Relaxed crystal structures

GdAg4Cu4In3Ga4Se16 (P-4), relaxed in r2SCAN+rVV10:
{"group": "P-4", "cell": {"a": 8.334, "c": 11.355}, "sites": [["Gd", "1a", 0, 0, 0], ["In", "1c", 0.5, 0.5, 0], ["In", "2g", 0, 0.5, 0.4989], ["Cu", "1b", 0, 0, 0.5], ["Cu", "1d", 0.5, 0.5, 0.5], ["Cu", "2g", 0, 0.5, -0.0035], ["Ag", "4h", 0.2415, 0.2406, 0.2464], ["Ga", "4h", 0.2597, 0.257, 0.7447], ["Se", "4h", 0.9741, 0.2762, 0.1297], ["Se", "4h", 0.4881, 0.7635, 0.1257], ["Se", "4h", 0.4956, 0.2666, 0.6225], ["Se", "4h", 0.979, 0.764, 0.623]]}

GdAg4Cu4In3Ga4Se16 (P-4), relaxed in HSEsol:
{"group": "P-4", "cell": {"a": 8.305, "c": 11.355}, "sites": [["Gd", "1a", 0, 0, 0], ["In", "1c", 0.5, 0.5, 0], ["In", "2g", 0, 0.5, 0.4998], ["Cu", "1b", 0, 0, 0.5], ["Cu", "1d", 0.5, 0.5, 0.5], ["Cu", "2g", 0, 0.5, -0.0015], ["Ag", "4h", 0.2444, 0.2432, 0.2476], ["Ga", "4h", 0.2595, 0.2558, 0.7447], ["Se", "4h", 0.9756, 0.2737, 0.1315], ["Se", "4h", 0.4856, 0.7607, 0.1257], ["Se", "4h", 0.4936, 0.2639, 0.6218], ["Se", "4h", 0.9785, 0.7612, 0.6239]]}

GdAg4Cu4In3Ga4TeSe15 (P1), relaxed in r2SCAN+rVV10:
{"group": "P1", "cell": {"a": 8.391, "b": 8.217, "c": 11.409, "alpha": 91.49, "beta": 89.77, "gamma": 89.99}, "sites": [["Gd", "1a", -0.0011, 0.8718, 0.9473], ["In", "1a", 0.5083, 0.4997, 0.0043], ["In", "1a", 0.0029, 0.4998, 0.498], ["In", "1a", 0.4991, 0.0001, 0.4983], ["Cu", "1a", -0.0037, -0.0045, 0.5035], ["Cu", "1a", 0.5053, 0.4772, 0.4909], ["Cu", "1a", 0.0234, 0.4819, 1.0054], ["Cu", "1a", 0.4922, 0.005, 0.0015], ["Ag", "1a", 0.2321, 0.2355, 0.2426], ["Ag", "1a", 0.7293, 0.7434, 0.2531], ["Ag", "1a", 0.2573, 0.7623, 0.745], ["Ag", "1a", 0.7641, 0.2624, 0.7563], ["Ga", "1a", 0.2563, 0.2575, 0.7447], ["Ga", "1a", 0.7236, 0.7547, 0.7413], ["Ga", "1a", 0.2504, 0.7377, 0.2579], ["Ga", "1a", 0.7569, 0.2363, 0.2437], ["Te", "1a", 0.985, 0.2024, 0.0927], ["Se", "1a", 0.0096, 0.6989, 0.1495], ["Se", "1a", 0.2695, 0.03, 0.8714], ["Se", "1a", 0.7127, 0.9916, 0.867], ["Se", "1a", 0.4752, 0.7713, 0.1253], ["Se", "1a", 0.5099, 0.2392, 0.1295], ["Se", "1a", 0.7739, 0.5376, 0.8822], ["Se", "1a", 0.2469, 0.498, 0.8744], ["Se", "1a", 0.4968, 0.2652, 0.6284], ["Se", "1a", 0.506, 0.7243, 0.6094], ["Se", "1a", 0.2685, 0.4992, 0.3772], ["Se", "1a", 0.7418, 0.4751, 0.374], ["Se", "1a", 0.9767, 0.7665, 0.6314], ["Se", "1a", 0.02, 0.2399, 0.6248], ["Se", "1a", 0.7639, 0.0109, 0.3794], ["Se", "1a", 0.2325, 0.981, 0.3815]]}
